Relaxed structures: amorphous Hf58Ti36Si6 oxide

A learned potential made each cell by melting and quenching, and DFT then relaxed it at 0 K.

A cell of the glass, with its volume free (Hf19O66Si2Ti12), relaxed in r2SCAN+rVV10:
99
Lattice="10.3172 0 0 0 10.3172 0 0 0 10.3172" pbc="T T T"
O 3.865 6.935 0.019
O 3.139 9.641 0.175
Ti 2.413 3.082 0.285
Hf 4.719 0.703 0.439
Ti 6.858 2.963 0.402
O 3.606 4.434 0.477
O 6.321 4.828 0.568
Hf 7.889 8.132 0.923
O 8.468 2.278 1.057
Hf 10.005 5.657 1.118
Hf 2.177 8.205 1.092
O 0.319 9.086 1.257
O 3.079 1.69 1.498
Hf 4.792 5.767 1.644
O 5.799 2.146 1.652
O 1.148 3.314 1.912
O 8.22 9.873 1.939
O 0.013 1.182 1.996
O 1.307 6.507 2.164
O 5.377 9.994 2.156
O 8.812 7.001 2.274
O 6.315 7.258 2.271
O 3.627 7.749 2.402
O 9.01 4.625 2.547
Ti 9.372 2.834 2.71
Ti 1.817 1.799 2.783
Ti 10.077 9.784 2.875
Hf 6.872 0.769 3.063
O 3.498 5.272 3.073
O 6.156 4.839 3.256
Ti 7.622 5.918 3.403
O 1.579 10.192 3.392
O 7.742 2.602 3.474
Si 2.134 5.984 3.512
Hf 5.021 8.514 3.575
O 2.779 2.545 4.119
O 8.867 0.465 4.265
O 0.161 2.501 4.284
O 1.204 4.926 4.357
O 10.138 8.686 4.411
O 6.687 9.464 4.407
O 5.593 1.557 4.497
O 2.17 7.198 4.657
O 3.784 9.639 4.845
Hf 6.428 3.404 4.95
O 7.971 4.767 4.976
O 5.016 7.086 4.983
O 7.805 7.093 4.951
Ti 1.691 3.345 5.306
Hf 1.761 9.224 5.259
Hf 8.385 9.022 5.442
Ti 9.588 1.541 5.812
O 4.947 4.541 5.789
O 9.882 6.22 5.855
O 0.971 0.531 6.12
Hf 4.62 0.681 6.123
O 7.995 2.544 6.128
Si 8.287 5.869 6.186
O 2.572 4.658 6.317
Ti 1.276 6.275 6.273
O 3.092 2.088 6.516
Ti 4.89 6.345 6.55
O 8.757 0.237 6.82
O 0.935 8.168 6.838
O 5.519 2.431 6.884
O 0.486 2.808 6.903
O 6.772 5.979 7
O 6.226 10.278 7.203
Ti 4.058 3.654 7.251
O 3.181 6.929 7.423
O 8.386 8.08 7.373
O 3.204 10.015 7.468
O 8.744 4.949 7.585
O 5.357 7.939 7.594
Hf 7.25 1.669 7.856
Hf 1.881 1.326 8.047
O 0.855 5.736 8.002
O 4.62 5.059 8.307
Ti 6.752 8.752 8.415
O 2.399 3.633 8.546
Hf 10.263 3.941 8.646
Hf 10.159 8.326 8.575
O 8.982 2.067 8.806
O 6.725 3.443 8.831
Hf 3.715 8.531 8.77
O 0.594 10.167 8.888
Hf 7.196 5.34 8.959
Hf 2.708 5.654 9.121
O 3.509 1.703 9.369
O 1.724 7.665 9.477
O 5.43 9.38 9.621
O 8.437 9.508 9.591
O 6.887 7.276 9.67
O 6.433 1.302 9.763
O 0.854 2.188 9.751
O 8.857 4.604 10.059
O 1.12 4.81 10.245
O 9.463 7.168 10.154
Hf 9.634 0.829 10.289

A cell of the glass, with its volume free (Hf19O66Si2Ti12), relaxed in r2SCAN+rVV10:
99
Lattice="10.5967 0 0 0 10.5967 0 0 0 10.5967" pbc="T T T"
Hf 7.533 5.955 0.15
O 3.515 10.021 0.167
O 10.583 3.115 0.277
O 5.191 1.848 0.478
Ti 3.03 5.427 0.616
O 0.273 6.615 0.604
O 8.555 7.901 0.754
O 4.235 4.093 0.881
O 9.978 10.417 0.946
Hf 5.319 10.435 1.024
Ti 10.417 4.82 1.117
O 7.287 10.113 1.214
Hf 2.922 8.397 1.268
Ti 10.279 8.2 1.445
Hf 0.54 1.647 1.626
O 8.635 4.601 1.603
O 1.693 4.959 1.842
O 6.542 6.068 1.872
O 3.612 6.58 2.017
O 4.786 8.754 2.063
O 2.406 2.4 2.334
Ti 8.638 10.489 2.323
Hf 4.686 2.73 2.368
O 9.135 1.636 2.465
O 1.436 8.388 2.605
O 4.301 0.72 2.66
O 9.889 6.62 2.706
O 0.029 3.521 2.818
O 6.529 3.051 2.982
O 1.213 0.339 3.095
Hf 5.336 6.923 3.083
O 9.62 9.117 3.132
Hf 8.456 3.473 3.263
Ti 1.772 4.043 3.505
O 3.721 4.262 3.503
O 7.171 8.038 3.489
Ti 2.806 1.083 3.841
Ti 8.778 7.048 3.972
O 7.595 0.077 4.075
O 8.413 5.212 4.394
Hf 0.877 9.274 4.388
O 4.395 2.114 4.727
O 5.718 5.632 4.707
O 1.765 2.441 4.832
O 1.19 5.157 4.8
O 4.917 8.101 4.905
O 2.681 10.292 5.02
Ti 4.754 4.147 5.097
Ti 6.669 8.854 5.09
O 9.163 2.474 5.167
O 10.077 7.838 5.194
O 10.398 0.188 5.485
Ti 8.539 0.544 5.52
O 2.019 8.031 5.656
O 5.548 10.207 5.801
O 6.281 3.41 5.889
O 7.481 7.279 5.862
Hf 0.28 2.174 6.124
Hf 0.708 6.477 6.187
Hf 7.422 5.168 6.295
O 8.093 9.54 6.293
Hf 5.335 1.477 6.428
Hf 3.774 9.024 6.354
O 3.64 4.193 6.481
O 7.416 1.268 6.918
O 9.391 5.964 6.893
O 3.968 0.397 7.448
Hf 8.819 7.956 7.376
O 0.696 3.734 7.452
O 8.237 3.694 7.638
O 6.151 5.779 7.651
O 1.96 6.199 7.704
O 4.383 7.756 7.815
O 0.123 8.008 7.933
O 10.442 1.432 7.978
Hf 2.575 4.297 8.129
Si 7.477 2.332 8.178
O 1.763 10.084 8.319
O 5.847 2.393 8.361
Si 5.128 6.547 8.653
O 8.794 9.699 8.922
Hf 9.862 3.426 9.007
O 7.902 7.362 8.997
O 3.318 2.659 9.068
O 4.196 5.189 9.152
Hf 3.039 0.642 9.252
Hf 0.087 10.406 9.348
Hf 1.097 7.008 9.408
O 8.392 2.041 9.461
O 5.985 9.815 9.745
Ti 5.125 3.394 9.892
O 1.63 4.96 9.908
O 9.406 5.169 9.89
Ti 7.528 8.965 10.01
O 6.625 4.245 10.122
O 5.803 6.97 10.076
O 2.914 7.162 10.289
O 1.353 1.04 10.407
O 0.91 8.781 10.534

A cell of the glass, with its volume free (Hf20O68Si2Ti12), relaxed in r2SCAN+rVV10:
102
Lattice="10.7052 0 0 0 10.7052 0 0 0 10.7052" pbc="T T T"
O 5.193 7.766 0.014
O 1.636 9.134 0.067
Ti 3.319 8.088 0.305
O 3.107 6.169 0.371
Hf 0.972 5.097 0.506
O 9.594 5.535 0.553
O 7.762 3.769 0.735
Hf 4.253 4.48 0.673
O 8.306 0.828 0.848
O 5.702 1.865 0.829
O 7.521 7.093 0.808
O 0.488 0.807 0.859
O 3.122 1.041 1.018
Si 6.176 7.935 1.333
Ti 2.061 10.432 1.53
O 10.592 3.5 1.63
Hf 9.422 7.535 1.581
O 6.466 9.492 1.639
O 9.661 9.559 1.638
O 2.414 4.046 1.654
O 0.695 6.895 1.824
O 3.215 8.884 2.006
Ti 8.994 4.2 2.08
O 5.287 3.941 2.277
Si 5.599 2.34 2.399
Hf 8.006 10.422 2.52
Ti 0.319 1.664 2.554
O 5.458 7.228 2.583
O 9.012 5.907 2.865
O 7.022 1.867 3.016
O 1.483 0.318 3.132
O 4.338 1.678 3.144
O 9.472 1.181 3.224
O 3.044 6.156 3.168
O 8.359 8.404 3.204
Ti 2.425 4.266 3.489
Ti 1.514 7.018 3.476
O 1.154 2.89 3.89
O 8.925 3.729 3.906
Hf 4.393 8.023 4.093
O 1.021 5.354 4.253
O 2.236 8.418 4.443
O 7.701 10.511 4.602
O 3.646 3.715 4.697
Hf 9.721 5.496 4.728
O 10.484 7.505 4.675
O 4.46 10.091 4.691
Hf 8.068 2 4.845
Hf 3.989 1.406 5.034
O 6.233 8.406 5.009
Hf 8.532 8.503 5.162
O 5.975 1.531 5.358
O 3.978 6.711 5.536
O 9.974 1.804 5.659
Ti 6.106 10.123 5.694
O 2.166 1.416 5.817
O 8.288 6.525 5.787
Ti 0.878 2.642 5.854
O 7.276 3.559 6.032
Hf 1.029 8.728 6.041
O 10.054 9.776 5.986
O 10.007 4.518 6.441
Hf 3.927 4.943 6.383
O 1.838 4.119 6.777
O 7.891 1.159 6.886
O 7.632 9.229 6.909
O 5.036 0.153 7.102
O 4.264 2.884 7.082
O 2.426 9.559 7.138
Hf 7.731 5.108 7.187
O 5.69 5.458 7.243
Hf 9.828 0.724 7.446
Hf 6.196 2.189 7.373
O 0.662 7.298 7.394
O 0.675 2.03 7.735
Hf 0.478 5.308 8.017
O 5.27 8.501 8.069
O 3.315 5.387 8.255
Ti 3.806 9.831 8.272
Hf 2.545 2.823 8.404
Ti 7.086 8.659 8.509
O 10.695 9.929 8.625
O 7.283 3.642 8.738
O 9.226 5.369 8.652
O 7.17 6.796 8.714
O 3.151 0.942 8.775
Hf 4.822 6.595 8.857
O 3.074 7.988 9.1
O 5.988 1.334 9.182
O 9.134 1.351 9.259
Ti 0.801 8.254 9.299
O 1.158 3.991 9.515
O 0.874 6.442 9.703
O 7.843 9.66 9.71
O 3.761 3.085 10.042
O 5.684 5.285 10.23
Hf 7.831 5.442 10.176
O 4.247 9.981 10.161
Hf 7.488 2.077 10.263
O 9.958 8.216 10.308
Ti 4.31 1.094 10.353
Hf 9.695 10.389 10.466

A cell of the glass, with its volume free (Hf19O66Si2Ti12), relaxed in r2SCAN+rVV10:
99
Lattice="10.497 0 0 0 10.497 0 0 0 10.497" pbc="T T T"
O 2.58 0.961 0.086
O 2.211 3.673 0.161
Hf 6.729 1.957 0.385
O 6.768 8.73 0.447
Hf 3.764 2.505 0.731
Hf 8.909 4.137 0.704
O 8.789 2.049 0.794
O 0.286 5.015 0.905
Hf 1.137 10.362 1.041
O 2.523 6.757 1.176
Si 5.328 8.562 1.177
Hf 8.709 8.825 1.513
O 7.147 3.802 1.567
O 0.445 8.462 1.727
O 7.413 0.469 2.034
O 0.58 1.664 1.994
Ti 1.12 3.547 1.963
O 9.023 6.815 2.002
O 5.314 2.068 2.072
O 4.39 4.596 2.096
O 5.107 7.243 2.066
Hf 0.634 6.507 2.259
O 5.112 9.653 2.395
O 2.778 2.526 2.528
O 9.782 3.594 2.601
Ti 3.54 6.087 2.599
Hf 9.124 1.601 2.845
O 2.225 10.217 2.843
O 9.772 10.183 2.754
O 1.915 4.924 2.941
O 7.368 8.228 3.028
Hf 5.916 3.836 3.183
Ti 6.007 0.617 3.28
O 1.992 7.452 3.707
Ti 2.593 1.305 3.907
O 7.013 5.404 3.879
Ti 8.349 6.768 3.89
O 7.073 2.225 3.969
O 10.174 6.083 4.013
Ti 5.625 8.202 3.959
Hf 0.78 9.2 3.964
O 4.442 6.594 4.249
O 4.286 1.009 4.493
O 9.424 8.458 4.736
O 6.363 10.044 4.683
O 1.091 0.56 4.886
O 9.246 1.436 4.965
O 4.936 4.036 5.022
O 2.249 2.642 5.285
O 4.308 8.842 5.274
O 10.276 3.749 5.358
O 6.696 7.55 5.37
Hf 2.991 7.307 5.69
Ti 10.373 5.396 5.786
O 8.584 6.242 5.79
O 1.542 8.78 5.787
Ti 7.715 2.147 5.874
Hf 6.137 5.56 5.891
O 1.774 5.635 5.953
Hf 0.405 2.012 6.178
O 7.433 3.944 6.239
Hf 4.901 0.001 6.278
Hf 3.205 4.116 6.304
Ti 8.596 8.221 6.37
O 6.292 1.398 6.613
O 4.279 5.924 6.632
O 8.128 9.765 7.177
O 3.131 0.176 7.434
O 9.003 2.423 7.361
O 10.21 8.004 7.463
O 1.55 3.509 7.681
O 9.778 5.117 7.68
Hf 1.266 9.355 7.663
O 0.309 0.665 7.803
O 2.832 7.915 7.755
O 4.211 3.471 7.867
Ti 8.154 4.212 8.048
O 7.795 7.358 7.991
O 6.337 5.029 8.101
O 5.41 9.581 8.12
Si 4.995 4.462 8.888
Ti 9.445 6.853 8.908
Hf 7.208 9.133 8.874
Hf 9.346 1.4 9.241
Ti 1.093 4.3 9.234
O 0.997 6.244 9.247
Hf 3.765 10.269 9.32
O 7.737 3.076 9.428
O 4.033 5.684 9.372
O 7.56 0.51 9.545
O 10.249 3.2 9.71
O 8.505 5.472 9.726
Hf 2.774 7.151 9.67
O 1.88 9.205 9.686
O 9.048 8.189 10.043
O 5.016 1.002 10.243
O 5.271 3.522 10.2
O 4.246 8.598 10.46
O 10.007 10.45 10.461

A cell of the glass, with its volume free (Hf19O66Si2Ti12), relaxed in r2SCAN+rVV10:
99
Lattice="10.6413 0 0 0 10.6413 0 0 0 10.6413" pbc="T T T"
O 3.877 0.73 0.038
O 1.238 10.505 0.285
Hf 5.922 8.207 0.647
O 9.416 10.622 0.624
O 6.885 1.424 0.914
O 1.746 2.247 1.015
O 4.87 4.216 1.123
O 2.944 5.805 1.235
O 10.349 8.187 1.164
Ti 5.123 0.763 1.358
O 9.59 2.567 1.378
O 4.696 9.626 1.569
Hf 0.313 1.038 1.745
Hf 2.881 3.775 1.675
O 7.776 4.129 1.708
Hf 1.119 6.58 1.705
O 2.255 8.483 1.695
O 7.377 9.297 1.937
Ti 6.251 4.971 1.967
Hf 8.61 7.597 2
Ti 7.924 0.351 2.096
O 6.663 6.824 2.148
O 9.717 5.991 2.397
O 4.188 1.897 2.462
O 1.107 4.521 2.564
Hf 9.674 4.025 2.869
O 9.426 0.445 3.134
O 1.386 0.2 3.295
O 6.652 0.723 3.429
O 5.828 4.009 3.565
O 3.259 4.02 3.689
O 1.401 7.157 3.743
Hf 2.191 9.028 3.694
O 0.235 2.532 3.853
O 8.804 7.904 4.041
O 4.086 8.679 4.096
Hf 4.527 2.5 4.391
O 8.35 4.084 4.489
Ti 1.658 3.847 4.595
Hf 10.482 0.705 4.908
O 0.032 5.011 4.898
O 6.522 6.216 4.976
O 0.379 9.217 5.081
Ti 6.667 4.375 5.165
Hf 10.619 7.202 5.158
O 2.621 2.241 5.276
Hf 6.846 0.389 5.411
O 4.643 0.644 5.402
Ti 7.608 7.513 5.391
O 6.45 8.987 5.516
O 6.442 2.396 5.577
O 8.752 0.189 5.738
Ti 4.504 8.626 5.853
O 4.823 4.011 6.041
O 2.246 4.726 6.106
O 2.761 9.445 6.096
O 8.963 6.582 6.22
O 4.199 6.914 6.315
O 9.902 2.431 6.399
Hf 9.401 4.373 6.434
O 0.994 0.583 6.627
Hf 3.086 0.807 6.684
O 0.933 7.385 6.908
Ti 3.683 5.343 6.99
O 7.4 4.241 7.107
Hf 1.201 9.312 7.535
Hf 5.779 2.819 7.633
O 4.938 9.428 7.579
O 6.478 0.82 7.664
O 10.455 4.877 7.938
Ti 10.17 1.468 8.016
O 3.888 2.153 8.009
O 7.371 6.699 8.227
O 7.655 9.204 8.163
O 5.049 4.81 8.386
Si 6.222 9.997 8.391
O 2.752 5.92 8.573
O 10.325 10.271 8.573
O 2.576 10.573 8.572
O 0.871 2.297 8.751
Hf 0.743 6.339 8.807
Si 8.192 7.881 8.948
O 9.802 7.808 8.978
Ti 6.968 5.108 9.078
O 8.907 1.96 9.236
O 1.529 8.408 9.442
O 6.542 3.145 9.49
Hf 2.539 1.924 9.699
O 8.474 4.606 9.923
O 5.955 9.812 9.973
Hf 4.064 5.578 10.149
O 3.094 3.743 10.172
O 4.169 7.714 10.346
Ti 10.434 9.433 10.335
O 6.075 5.993 10.515
Ti 8.135 2.903 10.566
O 0.583 5.789 10.638
O 7.869 7.905 10.56
Hf 3.015 9.378 10.626

A cell of the glass, with its volume free (Hf20O68Si2Ti12), relaxed in r2SCAN+rVV10:
102
Lattice="10.6829 0 0 0 10.6829 0 0 0 10.6829" pbc="T T T"
O 10.253 3.735 0.128
O 1.313 6.451 0.073
O 2.777 9.806 0.2
O 0.691 0.857 0.326
O 9.144 6.779 0.32
O 7.793 10.014 0.256
Hf 7.328 1.429 0.587
Ti 1.175 4.784 0.599
O 3.685 6.749 0.642
O 6.163 8.035 0.586
Hf 9.485 8.662 0.562
O 3.472 1.759 0.657
O 5.438 0.164 0.882
Hf 8.823 4.908 0.851
Si 1.49 10.402 1.13
O 7.688 3.261 1.334
O 5.5 5.194 1.538
O 0.461 9.25 1.612
O 2.465 4.401 1.793
Hf 6.489 9.461 2.035
Ti 4.268 1.14 2.133
O 10.525 5.073 2.122
O 8.268 8.456 2.265
O 5.569 2.333 2.388
O 2.21 0.425 2.454
O 7.637 0.53 2.494
O 7.878 5.572 2.523
Hf 3.74 5.737 2.45
Hf 6.552 3.969 3.013
O 10.213 1.281 3.15
O 3.863 7.591 3.199
O 4.745 10.159 3.183
Ti 1.171 1.368 3.726
O 10.03 7.241 3.736
Hf 8.031 7.113 3.769
O 8.143 2.988 3.907
O 4.694 4.655 3.929
Ti 8.563 1.13 4.034
Hf 0.356 5.41 4.002
O 1.291 3.25 4.107
O 6.447 8.486 4.121
O 3.761 1.972 4.212
O 2.371 5.527 4.268
Ti 4.387 8.769 4.381
O 7.098 5.474 4.841
O 9.079 10.032 4.77
Ti 2.93 3.526 4.867
O 6.865 0.756 5.037
O 1.221 0.304 5.126
Ti 10.193 8.545 5.246
O 6.076 3.253 5.37
O 9.927 4.588 5.411
O 2.983 8.637 5.627
Hf 5.131 1.511 5.704
Ti 5.431 5.314 5.688
O 0.645 6.882 5.689
O 8.607 7.868 5.795
Hf 8.106 3.639 5.88
O 4.697 7.003 5.887
Hf 7.232 9.583 5.907
O 9.083 1.855 5.969
O 5.042 10.116 5.979
Hf 2.55 6.563 6.179
O 3.769 4.594 6.314
O 2.486 2.356 6.365
O 0.272 9.241 6.838
Hf 1.557 0.455 7.099
O 1.647 4.913 7.171
Ti 10.48 5.008 7.285
O 8.524 5.32 7.276
O 6.401 8.437 7.33
O 6.124 5.035 7.419
Hf 4.337 8.751 7.444
O 7.831 10.581 7.594
O 4.714 2.245 7.659
O 7.407 2.754 7.652
Ti 8.761 1.388 7.846
O 10.207 3.412 8.02
O 2.566 7.418 7.987
O 10.599 0.861 8.108
Hf 2.941 3.586 8.108
O 2.939 10.097 8.119
Ti 10.406 8.23 8.337
Si 7.383 5.548 8.353
O 10.474 6.455 8.404
Ti 5.917 3.253 8.745
O 2.289 1.693 8.789
O 5.33 10.191 8.871
O 8.867 8.703 9.146
O 6.994 6.864 9.152
O 4.595 7.758 9.24
O 4.493 4.452 9.258
Hf 6.803 8.908 9.359
Hf 3.922 0.622 9.748
Hf 0.306 2.253 9.665
O 1.744 3.861 9.731
O 7.275 4.573 9.7
O 8.776 1.663 9.782
O 0.641 8.739 9.767
O 5.844 1.997 9.988
Hf 2.538 7.843 10.005
Hf 5.407 6.236 10.462
